Relaxed structures: I-42m Zr3GeO8(001) on P42/nmc HfO2(001)

1 cell of Zr3GeO8(001) on 2 of HfO2(001), with [100] along [110]; the film is strained by +0.6% and +0.6% in the plane and −0.2% along its normal. The learned potential PET-MAD placed the film on the substrate, for up to three pairs of terminations. DFT then relaxed up to 6 Å on each side of the interface, with the rest of the substrate held and the rest of the film rigid, and the same atoms of each slab alone.

The strained slab of I-42m Zr3GeO8(001) alone (4 Ge, 32 O and 12 Zr atoms), relaxed in r2SCAN+rVV10:
48
Lattice="3.5642 3.5642 0 -3.5642 3.5642 0 0 0 33.6" pbc="T T F"
O -2.101 3.537 6.776
O 1.713 3.537 6.769
Ge 3.373 3.536 7.453
Zr -0.178 3.537 7.697
O -0.218 1.506 8.411
O -0.217 5.567 8.412
O -1.517 3.535 9.359
O 1.211 3.534 9.382
Zr -1.768 5.345 10.244
Zr 1.801 5.292 10.241
O 0.007 1.342 11.156
O 0.01 5.696 11.16
O -1.501 3.518 11.942
O 1.545 3.508 11.942
Ge 0.022 3.515 12.853
Zr 0.022 7.08 12.852
O 0.008 1.998 13.788
O 0.029 5.032 13.788
O -2.148 3.517 14.513
O 2.185 3.514 14.512
Zr -1.76 5.298 15.459
Zr 1.804 5.298 15.461
O 0.024 2.116 16.408
O 0.02 4.91 16.407
O -2.025 3.501 17.133
O 2.069 3.524 17.132
Zr 0.021 3.516 18.067
Ge 0.022 7.08 18.068
O 0.029 1.468 19.003
O 0.008 5.562 19.003
O -1.379 3.514 19.727
O 1.416 3.517 19.727
Zr -1.76 5.298 20.676
Zr 1.804 5.298 20.674
O 0.02 1.346 21.622
O 0.024 5.68 21.623
O -1.509 3.516 22.362
O 1.555 3.508 22.364
Ge 0.022 3.513 23.271
Zr 0.023 7.079 23.296
O 0.019 1.988 24.178
O 0.024 5.039 24.177
O -2.116 3.516 25.005
O 2.166 3.514 25.006
Zr -1.75 5.296 25.888
Zr 1.813 5.298 25.887
O 0.03 1.851 26.838
O 0.031 5.178 26.838

The interface (4 Ge, 14 Hf, 60 O and 12 Zr atoms), relaxed in r2SCAN+rVV10:
90
Lattice="3.5642 3.5642 0 -3.5642 3.5642 0 0 0 51.84" pbc="T T F"
O -1.809 3.572 6.807
O 1.755 3.572 6.807
Hf 1.76 1.789 7.751
Hf 1.76 5.354 7.751
O -0.022 1.791 8.684
O -0.022 5.355 8.684
O -1.803 3.571 9.416
O 1.761 3.571 9.416
Hf -0.024 3.565 10.389
Hf 3.541 3.565 10.389
O -0.004 1.783 11.387
O -0.004 5.347 11.387
O -1.78 3.564 11.985
O 1.784 3.564 11.985
Hf -1.782 1.782 12.999
Hf 1.782 1.782 12.999
O 0 1.782 14.037
O 0 5.346 14.037
O -1.782 3.564 14.537
O 1.782 3.564 14.537
Hf 0 0 15.575
Hf 0 3.564 15.575
O 0 1.782 16.613
O 0 5.346 16.613
O -1.782 3.564 17.113
O 1.782 3.564 17.113
Hf -1.782 1.782 18.151
Hf 1.782 1.782 18.151
O -0.001 1.782 19.186
O 0.001 5.347 19.186
O -1.783 3.565 19.707
O 1.782 3.563 19.707
Hf 0 3.56 20.739
Hf 0 7.124 20.739
O 0.016 1.778 21.769
O -0.019 5.343 21.77
O -1.786 3.546 22.299
O 1.778 3.574 22.299
Hf 1.77 1.778 23.312
Hf 1.77 5.343 23.347
O 0 1.774 24.355
O -0.022 5.338 24.355
O 1.77 3.545 24.888
O -1.794 3.565 24.888
Zr -0.012 3.555 25.925
Zr 3.553 3.555 25.924
O -0.398 1.773 26.893
O 0.372 5.338 26.893
O 1.769 3.264 27.539
O -1.795 3.847 27.539
Ge 1.769 1.773 28.509
Zr 1.769 5.337 28.502
O 0.26 1.772 29.446
O -0.286 5.338 29.446
O -1.795 3.174 30.149
O 1.768 3.936 30.149
Zr -0.013 3.555 31.1
Zr 3.551 3.556 31.102
O 0.369 1.775 32.049
O -0.401 5.336 32.048
O -1.81 3.29 32.773
O 1.777 3.82 32.772
Zr 1.769 1.773 33.708
Ge 1.768 5.337 33.708
O -0.279 1.781 34.644
O 0.251 5.324 34.644
O 1.77 3.167 35.368
O -1.797 3.936 35.368
Zr -0.013 3.555 36.317
Zr 3.551 3.556 36.315
O -0.401 1.771 37.263
O 0.369 5.34 37.264
O 1.754 3.29 37.988
O -1.787 3.82 37.987
Ge 1.768 1.773 38.923
Zr 1.769 5.337 38.922
O 0.251 1.76 39.858
O -0.279 5.345 39.858
O -1.794 3.153 40.62
O 1.765 3.956 40.619
Zr -0.015 3.563 41.545
Zr 3.551 3.558 41.542
O 0.382 1.778 42.427
O -0.443 5.343 42.423
O -1.821 3.316 43.363
O 1.747 3.805 43.363
Zr 1.751 1.779 44.084
Ge 1.75 5.342 44.32
O -0.161 1.779 45.017
O 0.095 5.344 45.014

The strained slab of I-42m Zr3GeO8(001) alone (4 Ge, 32 O and 12 Zr atoms), relaxed in r2SCAN+rVV10:
48
Lattice="3.5642 3.5642 0 -3.5642 3.5642 0 0 0 33.6" pbc="T T F"
O 1.765 3.42 6.772
O -1.799 3.683 6.773
Zr -0.017 3.551 7.713
Zr 3.547 3.551 7.711
O -0.377 1.768 8.593
O 0.343 5.334 8.592
O 1.764 3.298 9.424
O -1.797 3.804 9.424
Ge 1.766 1.769 10.327
Zr 1.766 5.333 10.306
O 0.237 1.768 11.236
O -0.268 5.335 11.235
O -1.798 3.164 11.984
O 1.765 3.94 11.984
Zr -0.016 3.554 12.92
Zr 3.548 3.554 12.922
O 0.366 1.773 13.869
O -0.403 5.334 13.868
O -1.813 3.288 14.594
O 1.774 3.818 14.593
Zr 1.767 1.771 15.528
Ge 1.766 5.335 15.529
O -0.282 1.779 16.464
O 0.248 5.322 16.464
O 1.767 3.166 17.188
O -1.8 3.934 17.188
Zr -0.016 3.554 18.137
Zr 3.548 3.554 18.135
O -0.403 1.769 19.083
O 0.366 5.338 19.084
O 1.751 3.288 19.808
O -1.79 3.818 19.807
Ge 1.766 1.771 20.744
Zr 1.767 5.335 20.743
O 0.248 1.758 21.679
O -0.282 5.343 21.679
O -1.796 3.151 22.441
O 1.762 3.954 22.439
Zr -0.018 3.561 23.365
Zr 3.548 3.556 23.362
O 0.379 1.776 24.247
O -0.446 5.341 24.244
O -1.824 3.314 25.184
O 1.744 3.804 25.183
Zr 1.748 1.777 25.905
Ge 1.747 5.34 26.14
O -0.164 1.777 26.837
O 0.092 5.342 26.834
